Relaxed structures from a DFT study of SiF2I adsorbed on Si-terminated C54-TiSi2(111)

They can include metastable forms and reference structures, such as a clean host or a free molecule. Learned potentials proposed many of the starting structures, and made any amorphous part.

A slab (F2ISi49Ti24), relaxed in rev-vdW-DF2 with the first 30 atoms held:
76
Lattice="11.8869 0 0 -3.2621 11.4608 0 0 0 22.5" pbc="T T F"
Si 0.07 2.651 6
Si 6.014 2.651 6
Si 2.945 6.471 6
Si 8.889 6.471 6
Si -0.123 10.292 6
Si 5.82 10.292 6
Si 3.042 1.896 6.934
Si 8.986 1.896 6.934
Si -0.026 5.716 6.934
Si 5.917 5.716 6.934
Si 2.849 9.536 6.934
Si 8.792 9.536 6.934
Ti 5.072 0.384 7.256
Ti 11.016 0.384 7.256
Ti 2.004 4.204 7.256
Ti 7.947 4.204 7.256
Ti -1.065 8.024 7.256
Ti 4.879 8.024 7.256
Ti -0.968 3.448 8.19
Ti 4.975 3.448 8.19
Ti 1.907 7.269 8.19
Ti 7.85 7.269 8.19
Ti -1.162 11.089 8.19
Ti 4.782 11.089 8.19
Si 1.062 1.936 8.512
Si 7.005 1.936 8.512
Si 3.937 5.757 8.512
Si 9.88 5.757 8.512
Si 0.868 9.577 8.512
Si 6.812 9.577 8.512
Si 6.857 5.044 9.439
Si 3.989 1.203 9.457
Si 9.941 1.211 9.458
Si 0.932 5.034 9.455
Si -2.145 8.852 9.455
Si 3.801 8.851 9.46
Si 2.926 3.455 9.735
Si 8.859 3.454 9.733
Si -0.149 7.272 9.732
Si 5.796 7.283 9.731
Si 2.722 11.09 9.731
Si 8.674 11.097 9.737
Si -0.034 2.707 10.531
Si 5.898 2.716 10.524
Si 2.825 6.523 10.539
Si -0.254 10.335 10.543
Si 5.705 10.335 10.542
Si 8.754 6.528 10.554
Ti 1.993 1.185 11.142
Ti 7.93 1.168 11.106
Ti -1.074 5.006 11.121
Ti 4.869 5.011 11.142
Ti 1.798 8.823 11.127
Ti 7.74 8.828 11.118
Ti 4.926 0.439 11.903
Ti 10.879 0.448 11.902
Ti 1.86 4.274 11.892
Ti 7.819 4.253 11.949
Ti -1.223 8.079 11.895
Ti 4.752 8.078 11.904
Si 9.742 2.73 12.242
Si 6.756 6.584 12.243
Si 3.813 2.755 12.259
Si 0.739 6.571 12.265
Si -2.325 10.384 12.267
Si 3.623 10.381 12.251
Si 0.179 2.629 12.896
Si 6.137 2.575 12.858
Si 3.076 6.431 12.898
Si 0.008 10.237 12.904
Si 5.951 10.267 12.905
Si 9.121 6.326 12.973
Si 8.044 3.907 14.475
F 8.395 2.5 15.201
F 6.84 4.491 15.392
I 9.939 5.394 15.603

A slab (F2ISi49Ti24), relaxed in rev-vdW-DF2 with the first 30 atoms held:
76
Lattice="11.8869 0 0 -3.2621 11.4608 0 0 0 22.5" pbc="T T F"
Si 0.07 2.651 6
Si 6.014 2.651 6
Si 2.945 6.471 6
Si 8.889 6.471 6
Si -0.123 10.292 6
Si 5.82 10.292 6
Si 3.042 1.896 6.934
Si 8.986 1.896 6.934
Si -0.026 5.716 6.934
Si 5.917 5.716 6.934
Si 2.849 9.536 6.934
Si 8.792 9.536 6.934
Ti 5.072 0.384 7.256
Ti 11.016 0.384 7.256
Ti 2.004 4.204 7.256
Ti 7.947 4.204 7.256
Ti -1.065 8.024 7.256
Ti 4.879 8.024 7.256
Ti -0.968 3.448 8.19
Ti 4.975 3.448 8.19
Ti 1.907 7.269 8.19
Ti 7.85 7.269 8.19
Ti -1.162 11.089 8.19
Ti 4.782 11.089 8.19
Si 1.062 1.936 8.512
Si 7.005 1.936 8.512
Si 3.937 5.757 8.512
Si 9.88 5.757 8.512
Si 0.868 9.577 8.512
Si 6.812 9.577 8.512
Si 3.983 1.224 9.439
Si 9.944 1.214 9.456
Si 0.926 5.031 9.46
Si 6.867 5.032 9.456
Si -2.148 8.844 9.457
Si 3.804 8.851 9.458
Si 2.921 3.463 9.73
Si 8.863 3.452 9.732
Si -0.153 7.27 9.731
Si 5.798 7.277 9.737
Si 2.721 11.095 9.733
Si 8.676 11.095 9.735
Si -0.05 2.702 10.539
Si 2.829 6.515 10.541
Si 8.758 6.514 10.542
Si 5.715 10.347 10.532
Si -0.24 10.356 10.524
Si 5.879 2.708 10.554
Ti 1.993 1.19 11.142
Ti 7.938 1.185 11.121
Ti -1.076 5.003 11.127
Ti 4.864 5.008 11.118
Ti 1.793 8.809 11.107
Ti 7.742 8.825 11.141
Ti 4.944 0.433 11.949
Ti 10.872 0.454 11.892
Ti 1.877 4.259 11.903
Ti 7.788 4.259 11.895
Ti -1.211 8.079 11.903
Ti 4.742 8.089 11.902
Si 3.881 2.764 12.243
Si 3.605 10.371 12.244
Si 9.75 2.751 12.265
Si 0.748 6.561 12.251
Si 6.686 6.563 12.267
Si -2.325 10.396 12.259
Si 0.201 2.611 12.899
Si 3.076 6.447 12.905
Si 9.02 6.417 12.903
Si -0.002 10.218 12.858
Si 5.93 10.269 12.896
Si 6.245 2.506 12.972
Si 5.167 0.086 14.476
F 2.25 10.138 15.202
F 3.961 0.67 15.392
I 7.059 1.57 15.606

A slab (F2ISi49Ti24), relaxed in rev-vdW-DF2 with the first 30 atoms held:
76
Lattice="11.8869 0 0 -3.2621 11.4608 0 0 0 22.5" pbc="T T F"
Si 0.07 2.651 6
Si 6.014 2.651 6
Si 2.945 6.471 6
Si 8.889 6.471 6
Si -0.123 10.292 6
Si 5.82 10.292 6
Si 3.042 1.896 6.934
Si 8.986 1.896 6.934
Si -0.026 5.716 6.934
Si 5.917 5.716 6.934
Si 2.849 9.536 6.934
Si 8.792 9.536 6.934
Ti 5.072 0.384 7.256
Ti 11.016 0.384 7.256
Ti 2.004 4.204 7.256
Ti 7.947 4.204 7.256
Ti -1.065 8.024 7.256
Ti 4.879 8.024 7.256
Ti -0.968 3.448 8.19
Ti 4.975 3.448 8.19
Ti 1.907 7.269 8.19
Ti 7.85 7.269 8.19
Ti -1.162 11.089 8.19
Ti 4.782 11.089 8.19
Si 1.062 1.936 8.512
Si 7.005 1.936 8.512
Si 3.937 5.757 8.512
Si 9.88 5.757 8.512
Si 0.868 9.577 8.512
Si 6.812 9.577 8.512
Si -2.156 8.866 9.444
Si 3.995 1.211 9.459
Si 9.937 1.212 9.459
Si 0.929 5.03 9.46
Si 6.862 5.026 9.455
Si 3.804 8.856 9.454
Si 2.923 3.455 9.739
Si 8.857 3.45 9.732
Si -0.162 7.275 9.73
Si 5.799 7.277 9.736
Si 2.728 11.096 9.734
Si 8.671 11.102 9.739
Si -0.047 2.69 10.541
Si 5.885 2.697 10.542
Si 2.844 6.529 10.528
Si 8.764 6.524 10.526
Si -0.242 10.337 10.528
Si 5.697 10.345 10.541
Ti 1.989 1.176 11.137
Ti 7.933 1.187 11.125
Ti -1.086 4.988 11.101
Ti 4.867 5.006 11.14
Ti 1.809 8.825 11.12
Ti 7.737 8.822 11.13
Ti 4.931 0.452 11.896
Ti 10.86 0.455 11.899
Ti 1.864 4.269 11.901
Ti 7.795 4.273 11.9
Ti 4.727 8.097 11.893
Ti -1.196 8.075 11.954
Si 0.724 6.556 12.235
Si 3.809 2.746 12.265
Si 9.745 2.756 12.262
Si 6.679 6.58 12.266
Si -2.35 10.394 12.258
Si 3.611 10.395 12.275
Si 0.185 2.639 12.904
Si 6.145 2.611 12.904
Si 3.052 6.442 12.891
Si 8.999 6.436 12.874
Si 5.952 10.245 12.902
Si -0.011 10.27 12.882
Si -0.719 7.649 14.488
F -0.755 6.148 15.116
F 0.652 8.226 15.148
I -2.482 8.857 15.863

A slab (F2ISi49Ti24), relaxed in rev-vdW-DF2 with the first 30 atoms held:
76
Lattice="11.8869 0 0 -3.2621 11.4608 0 0 0 22.5" pbc="T T F"
Si 0.07 2.651 6
Si 6.014 2.651 6
Si 2.945 6.471 6
Si 8.889 6.471 6
Si -0.123 10.292 6
Si 5.82 10.292 6
Si 3.042 1.896 6.934
Si 8.986 1.896 6.934
Si -0.026 5.716 6.934
Si 5.917 5.716 6.934
Si 2.849 9.536 6.934
Si 8.792 9.536 6.934
Ti 5.072 0.384 7.256
Ti 11.016 0.384 7.256
Ti 2.004 4.204 7.256
Ti 7.947 4.204 7.256
Ti -1.065 8.024 7.256
Ti 4.879 8.024 7.256
Ti -0.968 3.448 8.19
Ti 4.975 3.448 8.19
Ti 1.907 7.269 8.19
Ti 7.85 7.269 8.19
Ti -1.162 11.089 8.19
Ti 4.782 11.089 8.19
Si 1.062 1.936 8.512
Si 7.005 1.936 8.512
Si 3.937 5.757 8.512
Si 9.88 5.757 8.512
Si 0.868 9.577 8.512
Si 6.812 9.577 8.512
Si 6.852 5.043 9.438
Si 3.99 1.203 9.452
Si 9.945 1.211 9.459
Si 0.932 5.031 9.457
Si -2.139 8.849 9.461
Si 3.798 8.853 9.456
Si 2.927 3.455 9.73
Si 8.853 3.452 9.734
Si -0.146 7.271 9.735
Si 5.793 7.284 9.731
Si 2.722 11.093 9.725
Si 8.676 11.094 9.74
Si -0.03 2.702 10.528
Si 2.819 6.528 10.539
Si 8.768 6.506 10.534
Si -0.252 10.337 10.543
Si 5.706 10.331 10.543
Si 5.886 2.725 10.563
Ti 2.004 1.19 11.147
Ti 7.928 1.175 11.1
Ti -1.064 4.997 11.125
Ti 4.853 5.016 11.106
Ti 1.795 8.826 11.126
Ti 7.744 8.815 11.135
Ti 4.925 0.437 11.892
Ti 10.88 0.444 11.901
Ti 1.884 4.26 11.899
Ti -1.202 8.082 11.899
Ti 4.727 8.094 11.899
Ti 7.797 4.243 11.954
Si 9.738 2.729 12.247
Si 6.667 6.573 12.231
Si 3.622 10.39 12.237
Si 3.905 2.765 12.255
Si 0.746 6.56 12.269
Si -2.321 10.385 12.266
Si 0.181 2.626 12.889
Si 3.087 6.42 12.898
Si 9.013 6.432 12.884
Si 0.013 10.244 12.905
Si 5.944 10.277 12.909
Si 6.252 2.473 12.973
Si 8.149 3.992 14.481
F 9.581 4.131 15.233
F 7.209 4.964 15.376
I 7.381 1.705 15.56

A slab (F2ISi49Ti24), relaxed in rev-vdW-DF2 with the first 30 atoms held:
76
Lattice="11.8869 0 0 -3.2621 11.4608 0 0 0 22.5" pbc="T T F"
Si 0.07 2.651 6
Si 6.014 2.651 6
Si 2.945 6.471 6
Si 8.889 6.471 6
Si -0.123 10.292 6
Si 5.82 10.292 6
Si 3.042 1.896 6.934
Si 8.986 1.896 6.934
Si -0.026 5.716 6.934
Si 5.917 5.716 6.934
Si 2.849 9.536 6.934
Si 8.792 9.536 6.934
Ti 5.072 0.384 7.256
Ti 11.016 0.384 7.256
Ti 2.004 4.204 7.256
Ti 7.947 4.204 7.256
Ti -1.065 8.024 7.256
Ti 4.879 8.024 7.256
Ti -0.968 3.448 8.19
Ti 4.975 3.448 8.19
Ti 1.907 7.269 8.19
Ti 7.85 7.269 8.19
Ti -1.162 11.089 8.19
Ti 4.782 11.089 8.19
Si 1.062 1.936 8.512
Si 7.005 1.936 8.512
Si 3.937 5.757 8.512
Si 9.88 5.757 8.512
Si 0.868 9.577 8.512
Si 6.812 9.577 8.512
Si 0.913 5.045 9.444
Si 3.998 1.21 9.46
Si 9.931 1.205 9.455
Si 6.873 5.035 9.454
Si -2.144 8.853 9.459
Si 3.801 8.851 9.459
Si 2.907 3.455 9.73
Si 8.867 3.456 9.735
Si -0.147 7.282 9.739
Si 5.796 7.275 9.734
Si 2.729 11.095 9.739
Si 8.663 11.091 9.732
Si -0.055 2.704 10.526
Si 5.912 2.708 10.528
Si 2.826 6.517 10.528
Si 8.765 6.524 10.541
Si -0.241 10.331 10.541
Si 5.691 10.337 10.542
Ti 1.983 1.168 11.101
Ti 7.935 1.185 11.139
Ti -1.082 5.001 11.13
Ti 4.878 5.004 11.12
Ti 1.796 8.817 11.137
Ti 7.739 8.827 11.125
Ti 4.933 0.449 11.901
Ti 10.863 0.453 11.899
Ti 7.796 4.277 11.893
Ti -1.22 8.095 11.899
Ti 4.737 8.092 11.896
Ti 1.873 4.255 11.954
Si 3.793 2.735 12.235
Si 9.748 2.759 12.266
Si 0.719 6.574 12.258
Si 6.68 6.575 12.275
Si -2.335 10.397 12.262
Si 3.616 10.386 12.266
Si 0.18 2.616 12.873
Si 6.121 2.622 12.89
Si 3.058 6.449 12.883
Si 9.021 6.424 12.902
Si -0.009 10.28 12.903
Si 5.952 10.252 12.903
Si 2.35 3.821 14.487
F 2.305 2.319 15.11
F 3.722 4.389 15.152
I 0.589 5.03 15.866
